Relaxed structures from a DFT study of Mo on Zn's site in ZnO (P63mc)

They can include metastable forms, forms that only their symmetry keeps from distorting, and reference structures, such as a clean host or a free molecule. Many lattices were held, and may come from another functional. Learned potentials proposed many of the starting structures, and made any amorphous part.

A supercell with the defect (1 Mo, 70 O and 69 Zn atoms, charge +4), relaxed in r2SCAN:
140
Lattice="0 11.2078 -5.2115 8.0885 -8.4059 -5.2115 -8.0885 -8.4059 -5.2115" pbc="T T T"
O 0.006 -3.731 -13.66
O 0.072 -9.38 -13.503
Zn -0.015 -7.275 -12.965
Zn -1.612 -4.653 -13.033
Zn 1.621 -4.629 -13.011
Zn -3.192 -1.885 -13.044
Zn 0.006 -1.875 -13.002
Zn 3.226 -1.875 -13.003
O 1.618 -10.277 -11.393
O -0.001 -13.069 -11.056
O -1.607 -10.285 -11.052
O -3.214 -7.472 -11.055
O -1.595 -4.671 -11.056
O -4.864 0.949 -11.051
O -1.621 0.929 -11.053
O 1.617 0.929 -11.052
O 4.856 0.929 -11.055
O 0.023 -7.469 -11.04
O 3.21 -7.466 -11.04
O 1.615 -4.682 -11.047
O -3.234 -1.877 -11.043
O 0.006 -1.88 -11.04
O 3.228 -1.88 -11.04
Zn -4.819 -0.907 -10.661
Zn -0.008 -14.968 -10.408
Zn 1.622 -12.294 -10.371
Zn -1.621 -12.15 -10.384
Zn -0.117 -9.269 -10.375
Zn -1.626 -6.518 -10.408
Zn -3.202 -3.75 -10.442
Zn 0.016 -3.737 -10.39
Zn 3.214 -3.738 -10.392
Zn -1.593 -0.929 -10.44
Zn 1.617 -0.934 -10.417
Zn 4.828 -0.929 -10.438
Zn 0 1.85 -10.42
Zn 3.235 1.848 -10.42
Zn -6.473 1.905 -10.441
Zn -3.214 1.879 -10.436
Zn 6.45 1.88 -10.439
Zn 1.615 -6.503 -10.342
O 1.617 -12.129 -8.463
O 0.02 -9.349 -8.465
O 3.215 -9.348 -8.465
O -4.855 -6.558 -8.471
O -3.237 -3.739 -8.457
O 6.469 -3.741 -8.457
O -1.613 -0.924 -8.461
O 4.85 -0.921 -8.46
O -6.47 1.87 -8.46
O -3.226 1.871 -8.459
O 6.463 1.87 -8.461
O -1.625 4.673 -8.455
O 4.862 4.672 -8.453
O -1.595 -12.14 -8.43
O -3.213 -9.348 -8.45
O -1.609 -6.549 -8.443
O 1.618 -6.527 -8.385
O 4.847 -6.55 -8.444
O 0.015 -3.736 -8.411
O 3.223 -3.737 -8.411
O 1.62 -0.922 -8.447
O -0.003 1.858 -8.447
O 3.238 1.858 -8.446
O 1.617 4.642 -8.395
O -4.856 4.675 -8.449
O -6.471 -3.656 -8.298
O -4.926 -0.973 -8.295
Mo -6.471 -1.869 -8.014
Zn -1.606 -10.279 -7.805
Zn 1.618 -10.279 -7.793
Zn 4.842 -10.279 -7.808
Zn -4.846 -10.226 -7.841
Zn -3.218 -7.49 -7.826
Zn 0.001 -7.483 -7.793
Zn 3.236 -7.479 -7.792
Zn -4.702 -4.791 -7.77
Zn -1.582 -4.694 -7.815
Zn 4.817 -4.698 -7.813
Zn -3.065 -1.944 -7.769
Zn 0.027 -1.857 -7.826
Zn 3.215 -1.857 -7.825
Zn 6.293 -1.95 -7.766
Zn -1.609 0.938 -7.818
Zn 1.616 0.938 -7.823
Zn 4.846 0.941 -7.814
Zn -4.834 1.131 -7.754
Zn -0.042 3.707 -7.849
Zn 3.276 3.708 -7.847
Zn -3.236 3.756 -7.818
Zn -1.657 6.523 -7.833
Zn 1.618 -4.664 -7.731
O -6.474 -7.452 -5.856
O -3.243 -7.472 -5.854
O 6.478 -7.47 -5.855
O -0.012 -7.488 -5.825
O 3.248 -7.488 -5.825
O -4.85 -4.667 -5.845
O -1.638 -4.672 -5.84
O 4.875 -4.671 -5.839
O -3.245 -1.88 -5.84
O -0.009 -1.857 -5.845
O 3.244 -1.855 -5.845
O -1.64 0.936 -5.846
O 1.617 0.941 -5.847
O -3.26 3.737 -5.843
O -0.018 3.741 -5.841
O 3.253 3.74 -5.84
O -1.621 6.528 -5.832
O 0.009 9.354 -5.842
O 1.618 -4.673 -5.712
Zn 1.618 4.624 -5.458
Zn -0.041 7.501 -5.445
Zn -4.847 -6.568 -5.2
Zn 1.619 -6.606 -5.23
Zn -1.627 -6.545 -5.224
Zn 4.86 -6.545 -5.222
Zn -3.231 -3.747 -5.173
Zn -0.054 -3.706 -5.236
Zn 3.288 -3.704 -5.238
Zn -4.731 -0.861 -5.164
Zn -1.602 -0.917 -5.204
Zn 1.617 -0.926 -5.231
Zn 4.839 -0.918 -5.201
Zn -0.006 1.847 -5.24
Zn 3.241 1.845 -5.24
Zn -3.228 1.89 -5.198
Zn -1.651 4.656 -5.23
O 1.616 6.538 -5.058
O 0.001 1.852 -3.26
O -3.256 -3.736 -3.219
O -0.026 -3.721 -3.194
O 3.265 -3.72 -3.194
O -1.639 -0.942 -3.241
O 1.618 -0.934 -3.25
Zn 1.62 -4.668 -3.088
Zn -0.006 -1.821 -2.634
Zn -1.631 0.915 -2.616
Zn 1.614 0.924 -2.617
Zn -0.153 3.62 -2.558
